Relaxed structures from a DFT study of V on Al's site at the antiphase boundary on (112) in RuAl (Pm-3m)

They can include metastable forms and reference structures, such as a clean host or a free molecule. Learned potentials proposed many of the starting structures, and made any amorphous part.

A guest at one site (Al79Ru80V), relaxed in r2SCAN:
160
Lattice="8.4377 0 0 0 10.334 0 0 -1.3438 24.4593" pbc="T T T"
Al 2.109 1.097 0.573
Al 6.328 1.097 0.573
Ru 2.11 3.682 0.575
Ru 6.327 3.682 0.575
Al 2.109 6.265 0.573
Al 6.328 6.265 0.573
Ru 2.109 8.847 0.576
Ru 6.329 8.847 0.576
Ru 0 1.952 1.79
Ru 4.219 1.952 1.791
Al 0 4.537 1.785
Al 4.219 4.536 1.789
Ru 0 7.118 1.791
Ru 4.219 7.119 1.792
Al 0 9.702 1.79
Al 4.219 9.702 1.787
Ru 2.11 0.222 3.006
Ru 6.328 0.222 3.006
Al 2.11 2.807 3.005
Al 6.328 2.807 3.005
Ru 2.109 5.39 3.008
Ru 6.329 5.39 3.008
Al 2.11 7.974 3.009
Al 6.328 7.974 3.009
Al 0 1.084 4.221
Al 4.219 1.082 4.223
Ru 0 3.668 4.216
Ru 4.219 3.665 4.223
Al 4.219 6.249 4.226
Al 0 6.251 4.228
Ru 0 8.831 4.224
Ru 4.219 8.831 4.221
Ru 2.112 1.946 5.435
Ru 6.326 1.946 5.435
Al 2.108 4.525 5.449
Al 6.329 4.525 5.449
Ru 2.109 7.109 5.443
Ru 6.328 7.109 5.443
Al 2.109 9.695 5.442
Al 6.329 9.695 5.442
Al 0 2.802 6.647
Ru 0 0.226 6.651
Ru 4.219 0.219 6.651
Al 4.219 2.796 6.675
Ru 0 5.384 6.661
Ru 4.219 5.382 6.653
Al 0 7.956 6.669
Al 4.219 7.96 6.663
Al 2.115 1.057 7.868
Al 6.323 1.057 7.868
Ru 2.101 3.64 7.884
Ru 6.337 3.64 7.884
Al 2.106 6.215 7.891
Al 6.331 6.215 7.891
Ru 2.11 8.814 7.869
Ru 6.328 8.814 7.869
Al 4.219 4.503 9.05
Al 0 9.648 9.017
Al 4.219 9.657 9.036
Ru 0 1.885 9.145
Ru 4.219 1.907 9.139
Al 0 4.496 9.062
Ru 0 7.074 9.142
Ru 4.219 7.075 9.116
Al 2.121 7.867 10.236
Al 6.317 7.867 10.236
Al 2.115 2.71 10.26
Al 6.323 2.71 10.26
Ru 2.074 0.128 10.413
Ru 6.363 0.128 10.413
Ru 2.108 5.278 10.449
Ru 6.33 5.278 10.449
V 0 0.972 11.436
Al 4.219 1.031 11.468
Al 0 6.142 11.478
Al 4.219 6.217 11.453
Ru 0 8.788 11.517
Ru 4.219 8.819 11.534
Ru 0 3.508 11.568
Ru 4.219 3.649 11.564
Ru 2.099 9.33 12.817
Ru 6.339 9.33 12.817
Al 2.081 1.577 12.948
Al 6.357 1.577 12.948
Ru 2.108 4.128 12.855
Ru 6.33 4.128 12.855
Al 2.105 6.734 12.932
Al 6.332 6.734 12.932
Ru 4.219 2.455 13.946
Ru 0 7.637 13.934
Ru 4.219 7.637 13.942
Ru 0 2.471 14.005
Al 0 -0.109 14.131
Al 4.219 -0.123 14.149
Al 0 5.043 14.158
Al 4.219 5.044 14.154
Ru 2.111 0.67 15.278
Ru 6.327 0.67 15.278
Ru 2.111 5.842 15.266
Ru 6.327 5.842 15.266
Al 2.108 8.42 15.326
Al 6.33 8.42 15.326
Al 2.115 3.248 15.35
Al 6.323 3.248 15.35
Al 0 1.527 16.517
Al 4.219 1.525 16.504
Ru 0 4.106 16.529
Ru 4.219 4.1 16.524
Al 0 6.701 16.497
Al 4.219 6.695 16.499
Ru 0 9.269 16.513
Ru 4.219 9.261 16.519
Al 2.109 -0.211 17.723
Al 6.329 -0.211 17.723
Ru 2.111 2.367 17.744
Ru 6.327 2.367 17.744
Al 2.111 4.959 17.722
Al 6.327 4.959 17.722
Ru 2.108 7.534 17.734
Ru 6.329 7.534 17.734
Ru 4.219 0.64 18.95
Ru 0 5.811 18.95
Ru 4.219 5.81 18.949
Al 0 8.394 18.944
Al 4.219 8.391 18.947
Ru 0 0.642 18.954
Al 0 3.225 18.951
Al 4.219 3.226 18.951
Ru 2.109 -1.079 20.168
Ru 6.329 -1.079 20.168
Al 2.11 1.503 20.169
Al 6.328 1.503 20.169
Ru 2.109 4.091 20.168
Ru 6.329 4.091 20.168
Al 2.11 6.672 20.165
Al 6.327 6.672 20.165
Al 0 -0.222 21.385
Al 4.219 -0.222 21.383
Ru 0 2.362 21.384
Ru 4.219 2.362 21.383
Al 0 4.946 21.382
Al 4.219 4.946 21.383
Ru 0 7.529 21.381
Ru 4.219 7.529 21.383
Ru 2.11 0.633 22.6
Ru 6.328 0.633 22.6
Al 2.109 3.216 22.602
Al 6.328 3.216 22.602
Ru 2.109 5.8 22.598
Ru 6.329 5.8 22.598
Al 2.109 8.383 22.603
Al 6.329 8.383 22.603
Ru 0 -1.098 23.816
Ru 4.219 -1.098 23.815
Al 0 1.486 23.817
Al 4.219 1.486 23.817
Ru 0 4.071 23.815
Ru 4.219 4.07 23.815
Al 0 6.654 23.817
Al 4.219 6.653 23.817

A guest at one site (Al79Ru80V), relaxed in r2SCAN:
160
Lattice="8.4377 0 0 0 10.334 0 0 -1.3438 24.4593" pbc="T T T"
Al 2.109 1.098 0.576
Al 6.328 1.098 0.572
Ru 2.109 3.683 0.576
Ru 6.328 3.682 0.576
Al 2.109 6.268 0.572
Al 6.328 6.266 0.575
Ru 2.109 8.849 0.576
Ru 6.328 8.848 0.578
Ru -0.001 1.957 1.792
Ru 4.219 1.957 1.792
Al -0.001 4.541 1.79
Al 4.22 4.541 1.79
Ru 0 7.124 1.794
Ru 4.219 7.124 1.794
Al 0 9.708 1.791
Al 4.219 9.708 1.791
Ru 2.109 0.232 3.011
Ru 6.328 0.232 3.007
Al 2.109 2.816 3.01
Al 6.328 2.816 3.012
Ru 2.109 5.401 3.005
Ru 6.328 5.399 3.011
Al 2.109 7.983 3.013
Al 6.328 7.982 3.014
Al 0.001 1.095 4.228
Al 4.218 1.095 4.228
Ru 0 3.677 4.224
Ru 4.219 3.677 4.224
Al 0 6.26 4.231
Al 4.219 6.26 4.231
Ru 0 8.844 4.227
Ru 4.219 8.844 4.227
Ru 2.109 1.967 5.449
Ru 6.328 1.958 5.443
Al 2.109 4.549 5.432
Ru 2.109 7.127 5.448
Ru 6.328 7.122 5.448
Al 2.109 9.707 5.446
Al 6.328 9.708 5.443
Al 6.328 4.542 5.455
Ru 0 0.238 6.659
Ru 4.219 0.238 6.659
Al 4.222 2.815 6.662
Al 8.434 2.815 6.662
Ru 0.009 5.394 6.667
Ru 4.21 5.394 6.667
Al 0.002 7.976 6.674
Al 4.217 7.976 6.674
Al 2.109 1.06 7.862
Al 6.328 1.064 7.876
Ru 2.109 3.652 7.92
Ru 6.328 3.656 7.888
Al 2.109 6.246 7.896
Al 6.328 6.24 7.895
Ru 2.109 8.839 7.886
Ru 6.328 8.833 7.871
Al 4.227 9.692 9.049
Al 8.43 9.692 9.049
Ru 0.019 1.947 9.127
Ru 4.2 1.947 9.127
Al 4.229 4.542 9.063
Al 8.427 4.542 9.063
Ru 0.001 7.108 9.134
Ru 4.218 7.108 9.134
V 2.109 2.709 10.217
Al 6.328 7.901 10.249
Al 6.328 2.732 10.255
Al 2.109 7.895 10.255
Ru 2.109 0.187 10.421
Ru 6.328 0.163 10.438
Ru 2.109 5.295 10.446
Ru 6.328 5.311 10.46
Al 4.221 1.065 11.465
Al 8.436 1.065 11.465
Ru 0.022 3.639 11.535
Ru 4.197 3.639 11.535
Al 0.005 6.228 11.462
Al 4.214 6.228 11.462
Ru 0 8.839 11.545
Ru 4.219 8.839 11.545
Ru 6.328 4.097 12.842
Ru 2.109 9.27 12.816
Ru 6.328 9.258 12.834
Al 2.109 1.547 12.916
Al 6.328 1.524 12.945
Ru 2.109 4.1 12.857
Al 2.109 6.677 12.944
Al 6.328 6.682 12.94
Ru -0.001 2.441 13.941
Ru 4.219 2.441 13.941
Ru 0.003 7.608 13.936
Ru 4.216 7.608 13.936
Al 4.22 -0.143 14.14
Al 8.436 -0.143 14.14
Al 4.22 5.024 14.144
Al 8.437 5.024 14.144
Ru 2.109 0.643 15.251
Ru 6.328 0.638 15.269
Al 2.109 3.218 15.342
Al 6.328 3.217 15.336
Ru 2.109 5.814 15.277
Ru 6.328 5.807 15.268
Al 2.109 8.39 15.329
Al 6.328 8.385 15.333
Al 0.002 1.506 16.495
Al 4.216 1.506 16.495
Ru -0.001 4.079 16.519
Ru 4.219 4.079 16.519
Al 4.22 6.675 16.497
Al 8.436 6.675 16.497
Ru 0.001 9.245 16.515
Ru 4.218 9.245 16.515
Al 2.109 -0.228 17.714
Al 6.328 -0.234 17.721
Ru 2.109 2.345 17.736
Ru 6.328 2.343 17.734
Al 2.109 4.935 17.723
Al 6.328 4.934 17.722
Ru 2.109 7.516 17.735
Ru 6.328 7.512 17.735
Ru 0 0.625 18.945
Ru 4.219 0.625 18.945
Al 0 3.208 18.945
Al 4.219 3.208 18.945
Ru 0 5.793 18.946
Ru 4.219 5.793 18.946
Al 0 8.376 18.944
Al 4.219 8.376 18.944
Ru 2.109 -1.091 20.163
Ru 6.328 -1.092 20.167
Al 2.109 1.49 20.165
Al 6.328 1.49 20.164
Ru 2.109 4.075 20.166
Ru 6.328 4.075 20.165
Al 2.109 6.658 20.164
Al 6.328 6.656 20.165
Al 0.001 -0.231 21.381
Al 4.218 -0.231 21.381
Ru 0 2.352 21.381
Ru 4.219 2.352 21.381
Al 0 4.935 21.381
Al 4.219 4.935 21.381
Ru 0 7.519 21.381
Ru 4.219 7.519 21.381
Ru 2.109 0.625 22.599
Ru 6.328 0.626 22.597
Al 2.109 3.209 22.602
Al 6.328 3.209 22.601
Ru 2.109 5.794 22.598
Ru 6.328 5.793 22.598
Al 2.109 8.376 22.601
Al 6.328 8.375 22.603
Ru 0.001 -1.1 23.815
Ru 4.218 -1.1 23.815
Al 0 1.484 23.816
Al 4.219 1.484 23.816
Ru 0 4.068 23.815
Ru 4.219 4.068 23.815
Al 0 6.651 23.817
Al 4.219 6.651 23.817

A guest at one site (Al79Ru80V), relaxed in r2SCAN:
160
Lattice="8.4377 0 0 0 10.334 0 0 -1.3438 24.4593" pbc="T T T"
Al 2.109 1.1 0.575
Al 6.328 1.1 0.575
Ru 2.11 3.683 0.577
Ru 6.328 3.683 0.577
Al 2.11 6.267 0.574
Al 6.327 6.267 0.574
Ru 2.11 8.851 0.576
Ru 6.328 8.851 0.576
Ru 0 1.964 1.793
Ru 4.219 1.964 1.793
Al 0 4.547 1.791
Al 4.219 4.547 1.791
Ru 0 7.133 1.785
Ru 4.219 7.131 1.794
Al 0 9.716 1.791
Al 4.219 9.714 1.793
Ru 2.109 0.242 3.012
Ru 6.328 0.242 3.012
Al 2.108 2.825 3.015
Al 6.33 2.825 3.015
Ru 2.111 5.409 3.009
Ru 6.327 5.409 3.009
Al 2.109 7.991 3.015
Al 6.328 7.991 3.015
Al 0 1.108 4.226
Al 4.219 1.108 4.228
Ru 0 3.697 4.232
Ru 4.219 3.689 4.224
Al 0 6.284 4.207
Al 4.219 6.275 4.235
Ru 0 8.86 4.226
Ru 4.219 8.856 4.227
Al 2.113 4.557 5.443
Al 6.325 4.557 5.443
Ru 2.106 1.975 5.452
Ru 6.331 1.975 5.452
Ru 2.102 7.134 5.453
Ru 6.335 7.134 5.453
Al 2.11 9.722 5.452
Al 6.328 9.722 5.452
Ru 0 0.262 6.664
Ru 4.219 0.257 6.661
Al 0 2.825 6.657
Al 4.219 2.823 6.653
Ru 0 5.421 6.677
Ru 4.219 5.411 6.666
Al 0 8.01 6.669
Al 4.219 8.002 6.672
Al 2.113 1.095 7.9
Al 6.325 1.095 7.9
Ru 2.09 3.702 7.889
Ru 6.347 3.702 7.889
Al 2.125 6.276 7.899
Al 6.312 6.276 7.899
Ru 2.106 8.858 7.883
Ru 6.332 8.858 7.883
V 0 4.555 8.984
Ru 0 1.985 9.119
Ru 4.219 1.993 9.123
Al 4.219 4.57 9.061
Ru 0 7.117 9.123
Ru 4.219 7.144 9.138
Al 0 9.728 9.058
Al 4.219 9.737 9.059
Al 2.103 2.757 10.266
Al 6.335 2.757 10.266
Al 2.108 7.924 10.258
Al 6.33 7.924 10.258
Ru 2.102 5.34 10.444
Ru 6.336 5.34 10.444
Ru 2.105 0.179 10.457
Ru 6.332 0.179 10.457
Al 0 1.108 11.455
Al 4.219 1.11 11.451
Ru 0 3.704 11.548
Al 0 6.268 11.453
Al 4.219 6.282 11.461
Ru 0 8.856 11.547
Ru 4.219 3.708 11.552
Ru 4.219 8.867 11.553
Ru 2.109 4.058 12.834
Ru 6.329 4.058 12.834
Ru 2.109 9.226 12.837
Ru 6.329 9.226 12.837
Al 2.108 1.477 12.941
Al 6.33 1.477 12.941
Al 2.108 6.647 12.939
Al 6.33 6.647 12.939
Ru 0 2.408 13.935
Ru 4.219 2.413 13.928
Ru 0 7.576 13.93
Ru 4.219 7.58 13.932
Al 0 -0.172 14.139
Al 4.219 -0.169 14.136
Al 0 4.994 14.139
Al 4.219 4.998 14.14
Ru 2.111 0.61 15.266
Ru 6.327 0.61 15.266
Al 2.11 3.188 15.333
Al 6.327 3.188 15.333
Ru 2.11 5.776 15.263
Ru 6.328 5.776 15.263
Al 2.109 8.355 15.332
Al 6.329 8.355 15.332
Al 0 1.482 16.492
Al 4.219 1.483 16.493
Ru 0 4.053 16.516
Ru 4.219 4.054 16.517
Al 0 6.649 16.491
Al 4.219 6.65 16.493
Ru 0 9.22 16.516
Ru 4.219 9.221 16.516
Al 2.109 -0.255 17.719
Al 6.328 -0.255 17.719
Ru 2.109 2.323 17.733
Ru 6.329 2.323 17.733
Al 2.11 4.912 17.719
Al 6.328 4.912 17.719
Ru 2.109 7.49 17.732
Ru 6.329 7.49 17.732
Ru 0 0.608 18.944
Ru 4.219 0.608 18.944
Al 0 3.191 18.944
Al 4.219 3.19 18.944
Ru 0 5.775 18.944
Ru 4.219 5.775 18.944
Al 0 8.358 18.944
Al 4.219 8.357 18.942
Ru 2.11 -1.106 20.164
Ru 6.328 -1.106 20.164
Al 2.109 1.476 20.164
Al 6.328 1.476 20.164
Ru 2.109 4.061 20.165
Ru 6.328 4.061 20.165
Al 2.109 6.642 20.164
Al 6.329 6.642 20.164
Al 0 -0.242 21.379
Al 4.219 -0.242 21.38
Ru 0 2.342 21.381
Ru 4.219 2.341 21.38
Al 0 4.926 21.38
Al 4.219 4.925 21.379
Ru 0 7.51 21.379
Ru 4.219 7.509 21.379
Ru 2.109 0.619 22.598
Ru 6.328 0.619 22.598
Al 2.109 3.202 22.601
Al 6.328 3.202 22.601
Ru 2.11 5.786 22.598
Ru 6.327 5.786 22.598
Al 2.109 8.369 22.601
Al 6.328 8.369 22.601
Ru 0 -1.102 23.814
Ru 4.219 -1.102 23.816
Al 0 1.481 23.817
Al 4.219 1.482 23.816
Ru 0 4.065 23.815
Ru 4.219 4.065 23.815
Al 4.219 6.649 23.817
Al 0 6.65 23.812

A guest at one site (Al79Ru80V), relaxed in r2SCAN:
160
Lattice="8.4377 0 0 0 10.334 0 0 -1.3438 24.4593" pbc="T T T"
Al 2.112 1.098 0.574
Al 6.326 1.098 0.574
Ru 2.096 3.69 0.583
Ru 6.342 3.69 0.583
Al 2.115 6.269 0.572
Al 6.322 6.269 0.572
Ru 2.105 8.847 0.579
Ru 6.332 8.847 0.579
Ru 0 1.981 1.792
Ru 4.219 1.971 1.785
V 0 4.546 1.793
Al 4.219 4.548 1.79
Ru 0 7.112 1.793
Ru 4.219 7.124 1.8
Al 0 9.713 1.79
Al 4.219 9.715 1.79
Ru 2.105 0.245 3.008
Ru 6.333 0.245 3.008
Al 2.115 2.823 3.013
Al 6.323 2.823 3.013
Ru 2.097 5.404 3.004
Ru 6.341 5.404 3.004
Al 2.112 7.994 3.011
Al 6.326 7.994 3.011
Al 0 1.105 4.228
Al 4.219 1.109 4.224
Ru 0 3.693 4.214
Ru 4.219 3.698 4.221
Al 0 6.274 4.229
Al 4.219 6.285 4.238
Ru 0 8.85 4.221
Ru 4.219 8.859 4.228
Ru 2.105 1.977 5.444
Ru 6.332 1.977 5.444
Al 2.112 4.557 5.448
Al 6.326 4.557 5.448
Ru 2.106 7.139 5.443
Ru 6.332 7.139 5.443
Al 2.107 9.726 5.444
Al 6.331 9.726 5.444
Ru 0 0.256 6.659
Ru 4.219 0.259 6.655
Al 0 2.828 6.684
Al 4.219 2.837 6.666
Ru 0 5.42 6.651
Ru 4.219 5.426 6.658
Al 0 8.003 6.672
Al 4.219 8.003 6.67
Al 2.11 1.099 7.896
Al 6.327 1.099 7.896
Ru 2.11 3.695 7.875
Ru 6.328 3.695 7.875
Al 2.108 6.265 7.896
Al 6.33 6.265 7.896
Ru 2.109 8.861 7.873
Ru 6.329 8.861 7.873
Ru 0 1.968 9.129
Ru 4.219 1.971 9.125
Al 0 4.56 9.057
Al 4.219 4.56 9.057
Ru 0 7.137 9.125
Ru 4.219 7.138 9.124
Al 0 9.725 9.057
Al 4.219 9.728 9.055
Al 2.11 2.751 10.252
Al 6.328 2.751 10.252
Al 2.11 7.918 10.251
Al 6.327 7.918 10.251
Ru 2.11 0.17 10.458
Ru 6.328 0.17 10.458
Ru 2.109 5.337 10.458
Ru 6.328 5.337 10.458
Al 0 1.098 11.454
Al 4.219 1.103 11.451
Al 0 6.266 11.451
Al 4.219 6.27 11.451
Ru 0 3.686 11.553
Ru 4.219 3.691 11.554
Ru 0 8.855 11.553
Ru 4.219 8.858 11.554
Ru 2.109 4.06 12.837
Ru 6.329 4.06 12.837
Ru 2.109 9.228 12.836
Ru 6.329 9.228 12.836
Al 2.11 1.482 12.94
Al 6.328 1.482 12.94
Al 2.109 6.648 12.939
Al 6.329 6.648 12.939
Ru 0 2.413 13.935
Ru 4.219 2.414 13.933
Ru 0 7.581 13.933
Ru 4.219 7.58 13.933
Al 0 -0.169 14.14
Al 4.219 -0.168 14.14
Al 0 4.999 14.14
Al 4.219 4.999 14.139
Ru 2.11 0.612 15.266
Ru 6.328 0.612 15.266
Al 2.109 3.19 15.334
Al 6.329 3.19 15.334
Ru 2.11 5.779 15.266
Ru 6.328 5.779 15.266
Al 2.109 8.357 15.333
Al 6.329 8.357 15.333
Al 0 1.484 16.494
Al 4.219 1.484 16.493
Ru 0 4.056 16.519
Ru 4.219 4.056 16.516
Al 0 6.653 16.49
Al 4.219 6.651 16.493
Ru 0 9.223 16.517
Ru 4.219 9.222 16.518
Al 2.11 -0.252 17.72
Al 6.328 -0.252 17.72
Ru 2.11 2.325 17.734
Ru 6.328 2.325 17.734
Al 2.11 4.915 17.719
Al 6.327 4.915 17.719
Ru 2.11 7.492 17.734
Ru 6.328 7.492 17.734
Ru 0 0.609 18.945
Ru 4.219 0.61 18.945
Al 0 3.191 18.947
Al 4.219 3.192 18.944
Ru 0 5.778 18.938
Ru 4.219 5.776 18.945
Al 0 8.36 18.943
Al 4.219 8.359 18.947
Ru 2.109 -1.104 20.165
Ru 6.328 -1.104 20.165
Al 2.107 1.478 20.167
Al 6.33 1.478 20.167
Ru 2.11 4.064 20.163
Ru 6.328 4.064 20.163
Al 2.11 6.644 20.165
Al 6.328 6.644 20.165
Al 0 -0.239 21.38
Al 4.219 -0.239 21.382
Ru 0 2.349 21.387
Ru 4.219 2.342 21.378
Al 0 4.934 21.367
Al 4.219 4.926 21.385
Ru 0 7.514 21.378
Ru 4.219 7.51 21.382
Ru 2.106 0.623 22.601
Ru 6.331 0.623 22.601
Al 2.112 3.205 22.599
Al 6.326 3.205 22.599
Ru 2.105 5.784 22.6
Ru 6.333 5.784 22.6
Al 2.107 8.371 22.605
Al 6.331 8.371 22.605
Ru 0 -1.096 23.82
Ru 4.219 -1.105 23.813
Al 0 1.481 23.814
Al 4.219 1.472 23.804
Ru 0 4.062 23.828
Ru 4.219 4.056 23.82
Al 4.219 6.647 23.819
Al 0 6.652 23.816

A guest at one site (Al79Ru80V), relaxed in r2SCAN:
160
Lattice="8.4377 0 0 0 10.334 0 0 -1.3438 24.4593" pbc="T T T"
V 2.109 1.102 0.575
Al 6.328 1.101 0.574
Ru 2.109 3.666 0.576
Ru 6.328 3.677 0.584
Al 2.109 6.268 0.574
Al 6.328 6.268 0.574
Ru 2.109 8.871 0.576
Ru 6.328 8.859 0.568
Ru 0.013 1.959 1.786
Ru 4.206 1.959 1.786
Al 4.221 4.55 1.79
Al 8.435 4.55 1.79
Ru 0.004 7.135 1.79
Ru 4.215 7.135 1.79
Al 4.224 9.713 1.792
Al 8.432 9.713 1.792
Ru 2.109 0.246 2.998
Ru 6.328 0.25 3.005
Al 2.109 2.825 3.013
Al 6.328 2.835 3.023
Ru 2.109 5.403 3.006
Ru 6.328 5.411 3.011
Al 2.109 7.989 3.011
Al 6.328 7.994 3.009
Al 4.222 1.105 4.228
Al 8.435 1.105 4.228
Ru 0.004 3.684 4.223
Ru 4.215 3.684 4.223
Al 0.002 6.273 4.223
Al 4.217 6.273 4.223
Ru 0.005 8.858 4.224
Ru 4.214 8.858 4.224
Ru 2.109 1.967 5.44
Ru 6.328 1.975 5.449
Al 2.109 4.557 5.447
Al 6.328 4.557 5.445
Ru 2.109 7.137 5.447
Ru 6.328 7.141 5.444
Al 6.328 9.726 5.441
Al 2.109 9.716 5.459
Ru 0 0.257 6.658
Ru 4.219 0.257 6.658
Al 0.002 2.834 6.669
Al 4.217 2.834 6.669
Ru 0 5.425 6.657
Ru 4.219 5.425 6.657
Al 0 8.002 6.67
Al 4.219 8.002 6.67
Al 2.109 1.099 7.897
Al 6.328 1.098 7.896
Ru 2.109 3.694 7.873
Ru 6.328 3.694 7.873
Al 2.109 6.264 7.897
Al 6.328 6.266 7.895
Ru 2.109 8.859 7.879
Ru 6.328 8.861 7.873
Ru -0.001 1.97 9.125
Ru 4.219 1.97 9.125
Al -0.001 4.558 9.057
Al 4.219 4.558 9.057
Ru 0 7.136 9.125
Ru 4.219 7.136 9.125
Al -0.001 9.726 9.058
Al 4.219 9.726 9.058
Al 2.109 2.75 10.25
Al 6.328 2.751 10.251
Al 2.109 7.916 10.254
Al 6.328 7.918 10.25
Ru 2.109 0.169 10.456
Ru 6.328 0.169 10.457
Ru 2.109 5.336 10.458
Ru 6.328 5.337 10.457
Al 0.001 1.1 11.451
Al 4.218 1.1 11.451
Al 0 6.267 11.451
Al 4.219 6.267 11.451
Ru 0 3.688 11.554
Ru 4.219 3.688 11.554
Ru 0 8.855 11.553
Ru 4.219 8.855 11.553
Ru 2.109 4.062 12.837
Ru 6.328 4.062 12.837
Ru 2.109 9.229 12.837
Ru 6.328 9.229 12.837
Al 2.109 1.483 12.94
Al 6.328 1.483 12.939
Al 2.109 6.65 12.939
Al 6.328 6.65 12.94
Ru -0.001 2.415 13.934
Ru 4.219 2.415 13.934
Ru 0 7.581 13.934
Ru 4.219 7.581 13.934
Al 0 -0.167 14.14
Al 4.219 -0.167 14.14
Al 0 5 14.14
Al 4.219 5 14.14
Ru 2.109 0.613 15.267
Ru 6.328 0.614 15.266
Al 2.109 3.192 15.331
Al 6.328 3.191 15.334
Ru 2.109 5.78 15.265
Ru 6.328 5.78 15.267
Al 2.109 8.358 15.334
Al 6.328 8.358 15.333
Al -0.001 1.485 16.492
Al 4.219 1.485 16.492
Ru 0 4.057 16.517
Ru 4.219 4.057 16.517
Al 0 6.653 16.493
Al 4.219 6.653 16.493
Ru -0.001 9.223 16.517
Ru 4.219 9.223 16.517
Al 2.109 -0.253 17.721
Al 6.328 -0.251 17.72
Ru 2.109 2.326 17.729
Ru 6.328 2.326 17.735
Al 2.109 4.915 17.719
Al 6.328 4.915 17.722
Ru 2.109 7.491 17.734
Ru 6.328 7.493 17.735
Ru 0 0.612 18.943
Ru 4.219 0.612 18.943
Al 0 3.193 18.946
Al 4.219 3.193 18.946
Ru 0 5.778 18.944
Ru 4.219 5.778 18.944
Al 0.002 8.361 18.947
Al 4.217 8.361 18.947
Ru 2.109 -1.098 20.171
Ru 6.328 -1.105 20.163
Al 2.109 1.486 20.152
Al 6.328 1.476 20.17
Ru 2.109 4.067 20.163
Ru 6.328 4.063 20.167
Al 2.109 6.646 20.165
Al 6.328 6.645 20.166
Al 4.221 -0.239 21.378
Al 8.435 -0.239 21.378
Ru 0.004 2.34 21.382
Ru 4.215 2.34 21.382
Al 0.002 4.927 21.383
Al 4.217 4.927 21.383
Ru 0.003 7.514 21.384
Ru 4.216 7.514 21.384
Ru 2.109 0.616 22.611
Ru 6.328 0.611 22.603
Al 2.109 3.206 22.6
Al 6.328 3.201 22.604
Ru 2.109 5.792 22.603
Ru 6.328 5.783 22.597
Al 2.109 8.369 22.598
Al 6.328 8.36 22.589
Ru 0.013 -1.097 23.822
Ru 4.206 -1.097 23.822
Al 4.224 1.484 23.815
Al 8.432 1.484 23.815
Ru 0.004 4.062 23.817
Ru 4.215 4.062 23.817
Al 4.221 6.647 23.816
Al 8.436 6.647 23.816
